Relaxed surfaces of Mg5Co2Ti7N14 (C2/m)

Miller indices refer to the conventional cell with roughly a = 36.4 Å, b = 3.0 Å, c = 6.0 Å, beta = 125.2°. A slab's termination, or an adsorbate's site, needn't be the most stable one. Unless it was free, the lattice is the bulk crystal's, which may come from another functional.

A (100) slab (8 Co, 20 Mg, 56 N and 28 Ti atoms, net moment 2.6 μB), relaxed in RPBE with the first 48 atoms held:
112
Lattice="6.0674 0 0 0 12.1918 0 0 0 27.7851" pbc="T T F"
N 1.517 1.746 11.619
N 4.551 1.746 11.619
N 1.517 7.842 11.619
N 4.551 7.842 11.619
Mg 0 0.133 11.672
Mg 3.034 0.133 11.672
Ti 0 3.181 11.684
Ti 3.034 3.181 11.684
Mg 0 6.229 11.672
Mg 3.034 6.229 11.672
Ti 0 9.277 11.684
Ti 3.034 9.277 11.684
N 1.517 4.622 11.756
N 4.551 4.622 11.756
N 1.517 10.718 11.756
N 4.551 10.718 11.756
N 0 3.225 13.782
N 3.034 3.225 13.782
Ti 1.517 4.677 13.849
Ti 4.551 4.677 13.849
N 0 9.321 13.782
N 3.034 9.321 13.782
Ti 1.517 10.772 13.849
Ti 4.551 10.772 13.849
N 0 0.017 13.923
N 3.034 0.017 13.923
Mg 1.517 1.625 13.851
Mg 4.551 1.625 13.851
N 0 6.113 13.923
N 3.034 6.113 13.923
Mg 1.517 7.721 13.851
Mg 4.551 7.721 13.851
Ti 0 0.065 16.027
Ti 3.034 0.065 16.027
Mg 0 3.113 16.027
Mg 3.034 3.113 16.027
N 1.517 4.718 15.955
N 4.551 4.718 15.955
Ti 0 6.161 16.027
Ti 3.034 6.161 16.027
Mg 0 9.208 16.027
Mg 3.034 9.208 16.027
N 1.517 10.814 15.955
N 4.551 10.814 15.955
N 1.517 1.508 16.099
N 4.551 1.508 16.099
N 1.517 7.603 16.099
N 4.551 7.603 16.099
N 1.517 4.723 7.409
N 4.55 4.723 7.409
N 1.516 7.634 7.421
N 4.55 7.634 7.421
N 1.517 1.023 7.549
N 4.55 1.023 7.549
Co 0 3.655 7.605
Co 3.033 3.655 7.605
Ti 0 6.227 7.591
Ti 3.034 6.227 7.591
Co 0 9.064 7.597
Co 3.034 9.064 7.597
N 1.517 10.383 7.614
N 4.551 10.383 7.614
Ti 0 11.903 7.689
Ti 3.033 11.903 7.689
Ti 1.517 1.679 9.392
Ti 4.55 1.679 9.392
N 0 2.97 9.456
N 3.034 2.97 9.456
N 0 6.355 9.507
N 3.034 6.355 9.507
Ti 1.517 7.85 9.509
Ti 4.55 7.85 9.509
Co 1.517 4.752 9.594
Co 4.55 4.752 9.594
N 0 9.3 9.615
N 3.034 9.3 9.615
N 0 12.065 9.58
N 3.034 12.065 9.58
Co 1.517 10.65 9.65
Co 4.551 10.65 9.65
N 3.027 0.105 18.138
N 6.061 0.105 18.138
N 3.027 6.203 18.141
N 6.061 6.203 18.141
Mg 1.495 4.603 18.198
Mg 4.529 4.603 18.198
Mg 1.495 10.698 18.202
Mg 4.529 10.698 18.202
Ti 1.565 1.491 18.253
Ti 4.599 1.491 18.253
N 2.991 3.011 18.288
N 6.025 3.011 18.288
Ti 1.564 7.587 18.251
Ti 4.598 7.587 18.251
N 2.99 9.108 18.288
N 6.024 9.108 18.288
N 1.575 1.602 20.304
N 4.608 1.602 20.304
Ti 2.938 3.109 20.253
Ti 5.972 3.109 20.253
N 1.574 7.699 20.306
N 4.608 7.699 20.306
Ti 2.937 9.204 20.254
Ti 5.971 9.204 20.254
Mg 0.041 6.075 20.424
Mg 3.075 6.075 20.424
Mg 0.041 12.17 20.425
Mg 3.075 12.17 20.425
N 1.543 4.465 20.463
N 4.577 4.465 20.463
N 1.544 10.561 20.464
N 4.577 10.561 20.464

A (100) slab (8 Co, 20 Mg, 56 N and 28 Ti atoms, net moment 2.6 μB), relaxed in RPBE with the first 64 atoms held:
112
Lattice="6.0674 0 0 0 12.1918 0 0 0 27.7851" pbc="T T F"
N 1.517 4.723 6.159
N 4.55 4.723 6.159
N 1.516 7.634 6.171
N 4.55 7.634 6.171
N 1.517 1.023 6.299
N 4.55 1.023 6.299
Ti 0 6.227 6.341
Ti 3.034 6.227 6.341
Co 0 9.064 6.347
Co 3.034 9.064 6.347
Co 0 3.655 6.355
Co 3.033 3.655 6.355
N 1.517 10.383 6.364
N 4.551 10.383 6.364
Ti 0 11.903 6.439
Ti 3.033 11.903 6.439
Ti 1.517 1.679 8.142
Ti 4.55 1.679 8.142
N 0 2.97 8.206
N 3.034 2.97 8.206
Co 1.517 4.752 8.344
Co 4.55 4.752 8.344
N 0 6.355 8.257
N 3.034 6.355 8.257
Ti 1.517 7.85 8.259
Ti 4.55 7.85 8.259
N 0 12.065 8.33
N 3.034 12.065 8.33
N 0 9.3 8.365
N 3.034 9.3 8.365
Co 1.517 10.65 8.4
Co 4.551 10.65 8.4
Mg 0 0.133 10.422
Mg 3.034 0.133 10.422
N 1.517 1.746 10.369
N 4.551 1.746 10.369
Ti 0 3.181 10.434
Ti 3.034 3.181 10.434
Mg 0 6.229 10.422
Mg 3.034 6.229 10.422
N 1.517 7.842 10.369
N 4.551 7.842 10.369
Ti 0 9.277 10.434
Ti 3.034 9.277 10.434
N 1.517 4.622 10.506
N 4.551 4.622 10.506
N 1.517 10.718 10.506
N 4.551 10.718 10.506
N 0 3.225 12.532
N 3.034 3.225 12.532
N 0 9.321 12.532
N 3.034 9.321 12.532
Mg 1.517 1.625 12.601
Mg 4.551 1.625 12.601
Ti 1.517 4.677 12.599
Ti 4.551 4.677 12.599
Mg 1.517 7.721 12.601
Mg 4.551 7.721 12.601
Ti 1.517 10.772 12.599
Ti 4.551 10.772 12.599
N 0 0.017 12.673
N 3.034 0.017 12.673
N 0 6.113 12.673
N 3.034 6.113 12.673
N 1.545 4.713 14.707
N 4.579 4.713 14.707
N 1.545 10.808 14.695
N 4.578 10.808 14.695
Ti 2.962 0.088 14.754
Ti 5.996 0.088 14.754
N 1.548 1.507 14.845
N 4.581 1.507 14.845
Mg 0.022 3.109 14.786
Mg 3.056 3.109 14.786
Ti 2.959 6.177 14.752
Ti 5.993 6.177 14.752
N 1.55 7.605 14.846
N 4.583 7.605 14.846
Mg 0.022 9.202 14.789
Mg 3.056 9.202 14.789
N 3.026 0.111 16.888
N 6.059 0.111 16.888
Mg 1.497 4.61 16.94
Mg 4.531 4.61 16.94
N 3.026 6.21 16.893
N 6.06 6.21 16.893
Mg 1.497 10.705 16.94
Mg 4.53 10.705 16.94
Ti 1.568 1.487 17.018
Ti 4.601 1.487 17.018
N 2.997 3.015 17.041
N 6.03 3.015 17.041
Ti 1.568 7.583 17.013
Ti 4.601 7.583 17.013
N 2.996 9.114 17.039
N 6.03 9.114 17.039
Ti 2.946 3.119 19.001
Ti 5.98 3.119 19.001
Ti 2.945 9.213 19.001
Ti 5.978 9.213 19.001
N 1.58 1.604 19.055
N 4.613 1.604 19.055
N 1.579 7.702 19.057
N 4.613 7.702 19.057
N 1.543 4.467 19.215
N 4.577 4.467 19.215
Mg 0.043 6.079 19.175
Mg 3.076 6.079 19.175
N 1.544 10.565 19.214
N 4.577 10.565 19.214
Mg 0.043 12.17 19.176
Mg 3.076 12.17 19.176

A (100) slab with H added as an adsorbate (8 Co, 1 H, 20 Mg, 56 N and 28 Ti atoms, net moment 3.3 μB), relaxed in RPBE with the first 64 atoms held:
113
Lattice="6.0674 0 0 0 12.1918 0 0 0 27.7851" pbc="T T F"
N 1.543 4.465 6.072
N 4.577 4.465 6.072
Mg 0.041 6.075 6.111
Mg 3.075 6.075 6.111
N 1.544 10.561 6.071
N 4.577 10.561 6.071
Mg 0.041 12.17 6.11
Mg 3.075 12.17 6.11
N 1.575 1.602 6.231
N 4.608 1.602 6.231
N 1.574 7.699 6.229
N 4.608 7.699 6.229
Ti 2.938 3.109 6.282
Ti 5.972 3.109 6.282
Ti 2.937 9.204 6.281
Ti 5.971 9.204 6.281
N 2.991 3.011 8.247
N 6.025 3.011 8.247
N 2.99 9.108 8.247
N 6.024 9.108 8.247
Ti 1.565 1.491 8.282
Ti 4.599 1.491 8.282
Mg 1.495 4.603 8.337
Mg 4.529 4.603 8.337
Ti 1.564 7.587 8.284
Ti 4.598 7.587 8.284
Mg 1.495 10.698 8.333
Mg 4.529 10.698 8.333
N 3.027 0.105 8.398
N 6.061 0.105 8.398
N 3.027 6.203 8.394
N 6.061 6.203 8.394
N 1.517 1.508 10.436
N 4.551 1.508 10.436
N 1.517 7.603 10.436
N 4.551 7.603 10.436
Ti 0 0.065 10.508
Ti 3.034 0.065 10.508
Mg 0 3.113 10.508
Mg 3.034 3.113 10.508
Ti 0 6.161 10.508
Ti 3.034 6.161 10.508
Mg 0 9.208 10.508
Mg 3.034 9.208 10.508
N 1.517 4.718 10.58
N 4.551 4.718 10.58
N 1.517 10.814 10.58
N 4.551 10.814 10.58
N 0 0.017 12.612
N 3.034 0.017 12.612
N 0 6.113 12.612
N 3.034 6.113 12.612
Mg 1.517 1.625 12.684
Mg 4.551 1.625 12.684
Ti 1.517 4.677 12.687
Ti 4.551 4.677 12.687
Mg 1.517 7.721 12.684
Mg 4.551 7.721 12.684
Ti 1.517 10.772 12.687
Ti 4.551 10.772 12.687
N 0 3.225 12.753
N 3.034 3.225 12.753
N 0 9.321 12.753
N 3.034 9.321 12.753
Mg 3.004 0.144 14.829
Mg 6.056 0.131 14.829
Mg 3.014 6.227 14.826
Mg 6.045 6.212 14.828
Ti 0.013 9.289 14.786
Ti 3.05 9.301 14.788
N 1.506 10.727 14.769
N 4.538 10.726 14.764
N 1.484 1.703 14.928
N 1.496 4.628 14.895
N 4.516 4.636 14.89
N 1.5 7.855 14.886
N 4.536 7.856 14.886
N 4.525 1.682 14.963
Ti 0.117 3.13 14.966
Ti 3.121 3.192 14.973
N 3.022 9.323 16.885
N 6.056 9.323 16.884
Co 1.505 10.65 16.864
Co 4.537 10.657 16.873
N 3.045 2.802 17.02
N 6.053 2.803 17.021
Co 1.506 5.171 17.012
Co 4.533 5.174 17.039
N 3.022 6.442 17
N 6.051 6.437 16.999
Ti 1.506 7.892 16.972
Ti 4.54 7.886 16.972
N 3.024 12.053 16.975
N 6.052 12.051 16.976
Ti 4.547 1.567 17.065
Ti 1.513 1.553 17.207
Co 0.004 3.855 18.541
Co 3.017 3.855 18.539
Co 3.031 9.069 18.935
Co 6.047 9.069 18.934
N 1.505 10.346 18.915
N 4.539 10.349 18.899
Ti 0.032 11.806 18.874
Ti 2.98 11.805 18.874
N 1.509 4.821 19.021
N 4.542 4.812 19.011
Ti 3.019 6.335 18.968
Ti 6.058 6.335 18.968
N 1.506 0.906 19.053
N 1.505 7.703 19.132
N 4.539 7.706 19.137
N 4.54 0.9 19.186
H 4.539 1.743 19.765

A (100) slab with OH added as an adsorbate (8 Co, 1 H, 20 Mg, 56 N, 1 O and 28 Ti atoms, net moment 2.4 μB), relaxed in RPBE with the first 64 atoms held:
114
Lattice="6.0674 0 0 0 12.1918 0 0 0 27.7851" pbc="T T F"
N 1.543 4.465 6.072
N 4.577 4.465 6.072
Mg 0.041 6.075 6.111
Mg 3.075 6.075 6.111
N 1.544 10.561 6.071
N 4.577 10.561 6.071
Mg 0.041 12.17 6.11
Mg 3.075 12.17 6.11
N 1.575 1.602 6.231
N 4.608 1.602 6.231
N 1.574 7.699 6.229
N 4.608 7.699 6.229
Ti 2.938 3.109 6.282
Ti 5.972 3.109 6.282
Ti 2.937 9.204 6.281
Ti 5.971 9.204 6.281
N 2.991 3.011 8.247
N 6.025 3.011 8.247
N 2.99 9.108 8.247
N 6.024 9.108 8.247
Ti 1.565 1.491 8.282
Ti 4.599 1.491 8.282
Mg 1.495 4.603 8.337
Mg 4.529 4.603 8.337
Ti 1.564 7.587 8.284
Ti 4.598 7.587 8.284
Mg 1.495 10.698 8.333
Mg 4.529 10.698 8.333
N 3.027 0.105 8.398
N 6.061 0.105 8.398
N 3.027 6.203 8.394
N 6.061 6.203 8.394
N 1.517 1.508 10.436
N 4.551 1.508 10.436
N 1.517 7.603 10.436
N 4.551 7.603 10.436
Ti 0 0.065 10.508
Ti 3.034 0.065 10.508
Mg 0 3.113 10.508
Mg 3.034 3.113 10.508
Ti 0 6.161 10.508
Ti 3.034 6.161 10.508
Mg 0 9.208 10.508
Mg 3.034 9.208 10.508
N 1.517 4.718 10.58
N 4.551 4.718 10.58
N 1.517 10.814 10.58
N 4.551 10.814 10.58
N 0 0.017 12.612
N 3.034 0.017 12.612
N 0 6.113 12.612
N 3.034 6.113 12.612
Mg 1.517 1.625 12.684
Mg 4.551 1.625 12.684
Ti 1.517 4.677 12.687
Ti 4.551 4.677 12.687
Mg 1.517 7.721 12.684
Mg 4.551 7.721 12.684
Ti 1.517 10.772 12.687
Ti 4.551 10.772 12.687
N 0 3.225 12.753
N 3.034 3.225 12.753
N 0 9.321 12.753
N 3.034 9.321 12.753
Mg 3.01 0.139 14.832
Mg 6.043 0.135 14.831
Mg 3.005 6.211 14.834
Mg 6.04 6.21 14.826
Ti 0.023 9.285 14.805
Ti 3.055 9.294 14.786
N 1.504 10.72 14.77
N 4.534 10.72 14.769
N 1.482 1.693 14.92
N 4.519 1.697 14.921
N 1.482 4.634 14.894
N 4.511 4.638 14.891
N 1.496 7.852 14.892
N 4.529 7.852 14.893
Ti 0.13 3.132 14.97
Ti 3.164 3.148 14.967
N 3.02 9.297 16.904
N 6.053 9.296 16.894
Co 1.498 10.646 16.885
Co 4.537 10.646 16.885
N 0.001 2.793 17.012
N 3.033 2.778 17.016
N 3.014 6.401 17.038
N 6.048 6.411 17.004
Ti 1.538 7.867 16.985
Ti 4.505 7.869 16.983
N 3.019 12.034 16.973
N 6.052 12.028 16.974
Co 1.501 5.207 17.059
Co 4.522 5.207 17.056
Ti 1.517 1.527 17.176
Ti 4.549 1.53 17.175
Co 3.02 3.88 18.505
Co 6.057 3.854 18.547
N 1.515 4.848 18.937
N 4.528 4.846 18.935
Co 3.02 9.078 18.95
N 1.506 10.367 18.926
N 4.535 10.367 18.926
Ti 3.022 11.869 18.888
Ti 6.055 11.866 18.891
N 1.504 0.946 19.028
N 4.54 0.945 19.028
Ti 6.052 6.397 18.98
Co 6.054 9.119 18.984
N 1.488 7.729 19.144
N 4.55 7.729 19.146
Ti 3.021 6.41 19.396
O 3.018 6.133 21.228
H 2.985 5.295 21.711

A (100) slab (8 Co, 20 Mg, 56 N and 28 Ti atoms, net moment 2.8 μB), relaxed in RPBE with the first 64 atoms held:
112
Lattice="6.0674 0 0 0 12.1918 0 0 0 27.7851" pbc="T T F"
N 1.543 4.465 6.072
N 4.577 4.465 6.072
Mg 0.041 6.075 6.111
Mg 3.075 6.075 6.111
N 1.544 10.561 6.071
N 4.577 10.561 6.071
Mg 0.041 12.17 6.11
Mg 3.075 12.17 6.11
N 1.575 1.602 6.231
N 4.608 1.602 6.231
N 1.574 7.699 6.229
N 4.608 7.699 6.229
Ti 2.938 3.109 6.282
Ti 5.972 3.109 6.282
Ti 2.937 9.204 6.281
Ti 5.971 9.204 6.281
N 2.991 3.011 8.247
N 6.025 3.011 8.247
N 2.99 9.108 8.247
N 6.024 9.108 8.247
Ti 1.565 1.491 8.282
Ti 4.599 1.491 8.282
Mg 1.495 4.603 8.337
Mg 4.529 4.603 8.337
Ti 1.564 7.587 8.284
Ti 4.598 7.587 8.284
Mg 1.495 10.698 8.333
Mg 4.529 10.698 8.333
N 3.027 0.105 8.398
N 6.061 0.105 8.398
N 3.027 6.203 8.394
N 6.061 6.203 8.394
N 1.517 1.508 10.436
N 4.551 1.508 10.436
N 1.517 7.603 10.436
N 4.551 7.603 10.436
Ti 0 0.065 10.508
Ti 3.034 0.065 10.508
Mg 0 3.113 10.508
Mg 3.034 3.113 10.508
Ti 0 6.161 10.508
Ti 3.034 6.161 10.508
Mg 0 9.208 10.508
Mg 3.034 9.208 10.508
N 1.517 4.718 10.58
N 4.551 4.718 10.58
N 1.517 10.814 10.58
N 4.551 10.814 10.58
N 0 0.017 12.612
N 3.034 0.017 12.612
N 0 6.113 12.612
N 3.034 6.113 12.612
Mg 1.517 1.625 12.684
Mg 4.551 1.625 12.684
Ti 1.517 4.677 12.687
Ti 4.551 4.677 12.687
Mg 1.517 7.721 12.684
Mg 4.551 7.721 12.684
Ti 1.517 10.772 12.687
Ti 4.551 10.772 12.687
N 0 3.225 12.753
N 3.034 3.225 12.753
N 0 9.321 12.753
N 3.034 9.321 12.753
Mg 3.011 0.144 14.83
Mg 6.045 0.143 14.83
Mg 3.008 6.212 14.831
Mg 6.042 6.211 14.831
Ti 0.018 9.291 14.79
Ti 3.051 9.295 14.791
N 1.503 10.724 14.766
N 4.537 10.724 14.766
N 1.486 1.698 14.927
N 4.52 1.698 14.926
N 1.483 4.632 14.89
N 4.517 4.632 14.89
N 1.497 7.852 14.893
N 4.531 7.852 14.893
Ti 0.121 3.142 14.969
Ti 3.154 3.145 14.969
N 3.021 9.315 16.892
N 6.054 9.314 16.892
Co 1.503 10.656 16.874
Co 4.536 10.656 16.874
N 0.001 2.813 17.023
N 3.036 2.813 17.023
Co 1.498 5.134 17.036
Co 4.531 5.133 17.035
N 3.014 6.417 17.009
N 6.049 6.417 17.009
Ti 1.503 7.886 16.98
Ti 4.537 7.886 16.98
N 3.02 12.033 16.966
N 6.054 12.033 16.966
Ti 1.517 1.546 17.176
Ti 4.551 1.544 17.175
Co 3.021 3.815 18.595
Co 6.058 3.815 18.595
Co 3.019 9.074 18.937
Co 6.053 9.074 18.937
N 1.505 10.352 18.917
N 4.539 10.352 18.917
Ti 3.025 11.856 18.881
Ti 6.058 11.856 18.881
N 1.506 0.937 19.023
N 4.54 0.937 19.023
N 1.504 4.802 19.028
N 4.538 4.801 19.025
Ti 3.016 6.326 18.971
Ti 6.049 6.325 18.972
N 1.502 7.689 19.133
N 4.536 7.689 19.133
